Relaxed crystal structures

LiAlV2O4 (P2/m), relaxed in r2SCAN+U:
{"group": "P2/m", "cell": {"a": 4.903, "b": 2.946, "c": 5.167, "beta": 107.44}, "sites": [["Li", "1a", 0, 0, 0], ["Al", "1e", 0.5, 0.5, 0], ["V", "1f", 0, 0.5, 0.5], ["V", "1g", 0.5, 0, 0.5], ["O", "2m", 0.2703, 0, 0.7832], ["O", "2n", 0.7289, 0.5, 0.7677]]}
